Relaxed structures from a DFT study of CO2 adsorbed on Si-terminated Mo3Si(110)

They can include metastable forms and reference structures, such as a clean host or a free molecule. Learned potentials proposed many of the starting structures, and made any amorphous part.

A slab (CMo48O2Si24), relaxed in rev-vdW-DF2 with the first 32 atoms held:
75
Lattice="11.9807 0 0 -3.9936 11.2955 0 0 0 22.5" pbc="T T F"
Si 5.99 0 6
Si 9.984 1.412 6
Si 1.997 2.824 6
Si 5.99 4.236 6
Si -1.997 5.648 6
Si 1.997 7.06 6
Si 5.99 8.472 6
Si -1.997 9.884 6
Mo 0.499 0.706 6.865
Mo 3.494 0.706 6.865
Mo -0.499 3.53 6.865
Mo 8.486 3.53 6.865
Mo 4.493 6.354 6.865
Mo 7.488 6.354 6.865
Mo 0.499 9.178 6.865
Mo 3.494 9.178 6.865
Mo 7.987 0.706 7.729
Mo 5.99 2.118 7.729
Mo 3.994 3.53 7.729
Mo 1.997 4.942 7.729
Mo 0 6.354 7.729
Mo -1.997 7.766 7.729
Mo 7.987 9.178 7.729
Mo 5.99 10.589 7.729
Mo 1.498 2.118 8.594
Mo 10.483 2.118 8.594
Mo 6.489 4.942 8.594
Mo 9.485 4.942 8.594
Mo 2.496 7.766 8.594
Mo 5.491 7.766 8.594
Mo -1.498 10.589 8.594
Mo 1.498 10.589 8.594
Si 0.009 0.014 9.438
Si 3.984 1.399 9.437
Si 7.997 2.837 9.438
Si -0.01 4.222 9.437
Si 4.003 5.662 9.437
Si 7.978 7.047 9.437
Si 0.01 8.485 9.437
Si 3.985 9.871 9.442
Mo 9.424 0.62 10.321
Mo 6.551 0.789 10.316
Mo 5.431 3.445 10.317
Mo 2.556 3.615 10.317
Mo 1.438 6.269 10.315
Mo -1.437 6.438 10.317
Mo -2.556 9.093 10.317
Mo 6.547 9.263 10.316
Mo 1.997 0.707 11.162
Mo 0 2.118 11.162
Mo 9.984 3.53 11.162
Mo 7.988 4.943 11.162
Mo 5.99 6.353 11.161
Mo 3.994 7.767 11.167
Mo 1.997 9.178 11.166
Mo -0.001 10.589 11.161
Mo 4.445 2.057 12.104
Mo 7.536 2.187 12.1
Mo 0.453 4.877 12.103
Mo 3.54 5.006 12.104
Mo 8.445 7.7 12.105
Mo -0.453 7.83 12.105
Mo 4.449 10.527 12.123
Mo 7.536 10.657 12.101
Si 6.029 0.073 12.68
Si 9.939 1.349 12.69
Si 2.041 2.889 12.687
Si 5.946 4.173 12.687
Si -1.951 5.711 12.688
Si 1.949 6.992 12.684
Si 6.046 8.533 12.68
Si -2.041 9.82 12.687
O 4.133 10.033 15.289
C 3.314 9.231 15.53
O 2.499 8.43 15.775

A slab (CMo48O2Si24), relaxed in rev-vdW-DF2 with the first 32 atoms held:
75
Lattice="11.9807 0 0 -3.9936 11.2955 0 0 0 22.5" pbc="T T F"
Si 5.99 0 6
Si 9.984 1.412 6
Si 1.997 2.824 6
Si 5.99 4.236 6
Si -1.997 5.648 6
Si 1.997 7.06 6
Si 5.99 8.472 6
Si -1.997 9.884 6
Mo 0.499 0.706 6.865
Mo 3.494 0.706 6.865
Mo -0.499 3.53 6.865
Mo 8.486 3.53 6.865
Mo 4.493 6.354 6.865
Mo 7.488 6.354 6.865
Mo 0.499 9.178 6.865
Mo 3.494 9.178 6.865
Mo 7.987 0.706 7.729
Mo 5.99 2.118 7.729
Mo 3.994 3.53 7.729
Mo 1.997 4.942 7.729
Mo 0 6.354 7.729
Mo -1.997 7.766 7.729
Mo 7.987 9.178 7.729
Mo 5.99 10.589 7.729
Mo 1.498 2.118 8.594
Mo 10.483 2.118 8.594
Mo 6.489 4.942 8.594
Mo 9.485 4.942 8.594
Mo 2.496 7.766 8.594
Mo 5.491 7.766 8.594
Mo -1.498 10.589 8.594
Mo 1.498 10.589 8.594
Si 0.009 0.014 9.437
Si 3.985 1.399 9.437
Si 7.998 2.837 9.438
Si -0.01 4.222 9.437
Si 4.003 5.662 9.437
Si 7.978 7.047 9.437
Si 0.01 8.485 9.438
Si 3.985 9.871 9.442
Mo 9.424 0.62 10.321
Mo 6.551 0.789 10.315
Mo 5.431 3.445 10.317
Mo 2.556 3.615 10.317
Mo 1.438 6.269 10.316
Mo -1.437 6.439 10.317
Mo -2.555 9.092 10.317
Mo 6.547 9.263 10.316
Mo 1.998 0.707 11.161
Mo 0 2.119 11.162
Mo 9.984 3.53 11.162
Mo 7.988 4.943 11.161
Mo 5.99 6.352 11.16
Mo 3.993 7.766 11.166
Mo 1.998 9.178 11.167
Mo 0 10.589 11.161
Mo 4.445 2.057 12.105
Mo 7.535 2.186 12.1
Mo 0.454 4.877 12.103
Mo 3.54 5.007 12.104
Mo 8.445 7.7 12.105
Mo -0.453 7.83 12.105
Mo 4.449 10.527 12.124
Mo 7.538 10.658 12.1
Si 6.03 0.074 12.68
Si 9.939 1.349 12.69
Si 2.041 2.889 12.688
Si 5.946 4.173 12.687
Si -1.95 5.711 12.688
Si 1.95 6.993 12.685
Si 6.047 8.532 12.679
Si -2.04 9.821 12.687
O 4.115 10.109 15.259
C 3.663 9.058 15.512
O 3.212 8.012 15.768

A slab (CMo48O2Si24), relaxed in rev-vdW-DF2 with the first 32 atoms held:
75
Lattice="11.9807 0 0 -3.9936 11.2955 0 0 0 22.5" pbc="T T F"
Si 5.99 0 6
Si 9.984 1.412 6
Si 1.997 2.824 6
Si 5.99 4.236 6
Si -1.997 5.648 6
Si 1.997 7.06 6
Si 5.99 8.472 6
Si -1.997 9.884 6
Mo 0.499 0.706 6.865
Mo 3.494 0.706 6.865
Mo -0.499 3.53 6.865
Mo 8.486 3.53 6.865
Mo 4.493 6.354 6.865
Mo 7.488 6.354 6.865
Mo 0.499 9.178 6.865
Mo 3.494 9.178 6.865
Mo 7.987 0.706 7.729
Mo 5.99 2.118 7.729
Mo 3.994 3.53 7.729
Mo 1.997 4.942 7.729
Mo 0 6.354 7.729
Mo -1.997 7.766 7.729
Mo 7.987 9.178 7.729
Mo 5.99 10.589 7.729
Mo 1.498 2.118 8.594
Mo 10.483 2.118 8.594
Mo 6.489 4.942 8.594
Mo 9.485 4.942 8.594
Mo 2.496 7.766 8.594
Mo 5.491 7.766 8.594
Mo -1.498 10.589 8.594
Mo 1.498 10.589 8.594
Si 0 0.017 9.438
Si 3.995 1.4 9.437
Si 8 2.821 9.438
Si -0.008 4.23 9.432
Si 4.006 5.664 9.444
Si 7.974 7.047 9.438
Si 0.013 8.477 9.427
Si 3.985 9.884 9.431
Mo 6.567 0.788 10.341
Mo 5.458 3.436 10.319
Mo 2.558 3.617 10.311
Mo 1.444 6.272 10.316
Mo -1.436 6.435 10.313
Mo -2.562 9.084 10.308
Mo 6.518 9.274 10.317
Mo 9.406 0.615 10.366
Mo 2.003 0.706 11.15
Mo 0.035 2.143 11.141
Mo -0.022 10.565 11.123
Mo 9.988 3.533 11.156
Mo 7.987 4.939 11.166
Mo 5.993 6.358 11.153
Mo 4.005 7.782 11.178
Mo 2.005 9.18 11.16
Mo 4.438 2.045 12.094
Mo 0.461 4.884 12.106
Mo 3.537 5.007 12.105
Mo 8.448 7.7 12.103
Mo -0.453 7.823 12.1
Mo 7.574 10.644 12.068
Mo 7.591 2.291 12.179
Mo 4.374 10.467 12.243
Si 5.902 0.041 12.653
Si 10.105 1.41 12.704
Si 2.058 2.897 12.687
Si 5.919 4.194 12.696
Si -1.947 5.707 12.686
Si 1.952 7 12.687
Si 6.066 8.524 12.692
Si -2.027 9.81 12.68
C 8.687 1.031 13.973
O 7.857 1.974 14.282
O 4.475 11.077 14.266

A slab (CMo48O2Si24), relaxed in rev-vdW-DF2 with the first 32 atoms held:
75
Lattice="11.9807 0 0 -3.9936 11.2955 0 0 0 22.5" pbc="T T F"
Si 5.99 0 6
Si 9.984 1.412 6
Si 1.997 2.824 6
Si 5.99 4.236 6
Si -1.997 5.648 6
Si 1.997 7.06 6
Si 5.99 8.472 6
Si -1.997 9.884 6
Mo 0.499 0.706 6.865
Mo 3.494 0.706 6.865
Mo -0.499 3.53 6.865
Mo 8.486 3.53 6.865
Mo 4.493 6.354 6.865
Mo 7.488 6.354 6.865
Mo 0.499 9.178 6.865
Mo 3.494 9.178 6.865
Mo 7.987 0.706 7.729
Mo 5.99 2.118 7.729
Mo 3.994 3.53 7.729
Mo 1.997 4.942 7.729
Mo 0 6.354 7.729
Mo -1.997 7.766 7.729
Mo 7.987 9.178 7.729
Mo 5.99 10.589 7.729
Mo 1.498 2.118 8.594
Mo 10.483 2.118 8.594
Mo 6.489 4.942 8.594
Mo 9.485 4.942 8.594
Mo 2.496 7.766 8.594
Mo 5.491 7.766 8.594
Mo -1.498 10.589 8.594
Mo 1.498 10.589 8.594
Si 0.009 0.014 9.437
Si 3.984 1.399 9.438
Si 7.998 2.837 9.438
Si -0.009 4.222 9.438
Si 4.003 5.661 9.437
Si 7.978 7.047 9.437
Si 0.01 8.485 9.438
Si 3.985 9.871 9.441
Mo 9.424 0.62 10.321
Mo 6.551 0.79 10.315
Mo 5.431 3.445 10.317
Mo 2.556 3.615 10.317
Mo 1.438 6.27 10.317
Mo -1.437 6.438 10.317
Mo -2.555 9.092 10.317
Mo 6.548 9.264 10.316
Mo 1.998 0.707 11.162
Mo 0 2.118 11.162
Mo 9.984 3.53 11.163
Mo 7.988 4.943 11.162
Mo 5.99 6.352 11.16
Mo 3.994 7.766 11.164
Mo 1.998 9.179 11.166
Mo 0 10.59 11.161
Mo 4.446 2.057 12.105
Mo 7.534 2.184 12.101
Mo 0.453 4.876 12.103
Mo 3.541 5.007 12.105
Mo 8.445 7.7 12.104
Mo -0.453 7.831 12.105
Mo 4.447 10.526 12.121
Mo 7.538 10.658 12.101
Si 6.03 0.072 12.681
Si 9.939 1.348 12.69
Si 2.042 2.889 12.688
Si 5.946 4.173 12.687
Si -1.95 5.711 12.688
Si 1.95 6.994 12.687
Si 6.047 8.531 12.678
Si -2.041 9.82 12.687
O 3.999 10.018 15.31
C 3.971 8.868 15.536
O 3.94 7.724 15.768

A slab (CMo48O2Si24), relaxed in rev-vdW-DF2 with the first 32 atoms held:
75
Lattice="11.9807 0 0 -3.9936 11.2955 0 0 0 22.5" pbc="T T F"
Si 5.99 0 6
Si 9.984 1.412 6
Si 1.997 2.824 6
Si 5.99 4.236 6
Si -1.997 5.648 6
Si 1.997 7.06 6
Si 5.99 8.472 6
Si -1.997 9.884 6
Mo 0.499 0.706 6.865
Mo 3.494 0.706 6.865
Mo -0.499 3.53 6.865
Mo 8.486 3.53 6.865
Mo 4.493 6.354 6.865
Mo 7.488 6.354 6.865
Mo 0.499 9.178 6.865
Mo 3.494 9.178 6.865
Mo 7.987 0.706 7.729
Mo 5.99 2.118 7.729
Mo 3.994 3.53 7.729
Mo 1.997 4.942 7.729
Mo 0 6.354 7.729
Mo -1.997 7.766 7.729
Mo 7.987 9.178 7.729
Mo 5.99 10.589 7.729
Mo 1.498 2.118 8.594
Mo 10.483 2.118 8.594
Mo 6.489 4.942 8.594
Mo 9.485 4.942 8.594
Mo 2.496 7.766 8.594
Mo 5.491 7.766 8.594
Mo -1.498 10.589 8.594
Mo 1.498 10.589 8.594
Si 0.01 0.014 9.437
Si 3.985 1.4 9.44
Si 7.996 2.839 9.438
Si -0.009 4.223 9.438
Si 4.004 5.661 9.438
Si 7.978 7.047 9.437
Si 0.009 8.485 9.437
Si 3.984 9.871 9.437
Mo 9.425 0.621 10.317
Mo 6.548 0.792 10.316
Mo 5.429 3.443 10.322
Mo 2.557 3.613 10.315
Mo 1.437 6.269 10.317
Mo -1.438 6.439 10.317
Mo -2.555 9.094 10.318
Mo 6.55 9.263 10.317
Mo 1.998 0.707 11.163
Mo -0.001 2.118 11.161
Mo 9.985 3.531 11.162
Mo 7.988 4.942 11.162
Mo 5.991 6.355 11.161
Mo 3.994 7.767 11.162
Mo 1.996 9.176 11.16
Mo 0 10.591 11.162
Mo 4.445 2.052 12.124
Mo 7.536 2.184 12.103
Mo 0.452 4.88 12.105
Mo 3.539 5.009 12.101
Mo 8.441 7.701 12.104
Mo -0.453 7.832 12.104
Mo 4.452 10.524 12.105
Mo 7.535 10.655 12.104
Si 6.044 0.056 12.677
Si 9.94 1.349 12.687
Si 2.035 2.894 12.68
Si 5.946 4.176 12.685
Si -1.952 5.712 12.688
Si 1.952 6.997 12.687
Si 6.037 8.535 12.688
Si -2.04 9.822 12.689
O 4.277 1.751 15.242
C 5.27 2.193 15.681
O 6.256 2.633 16.124
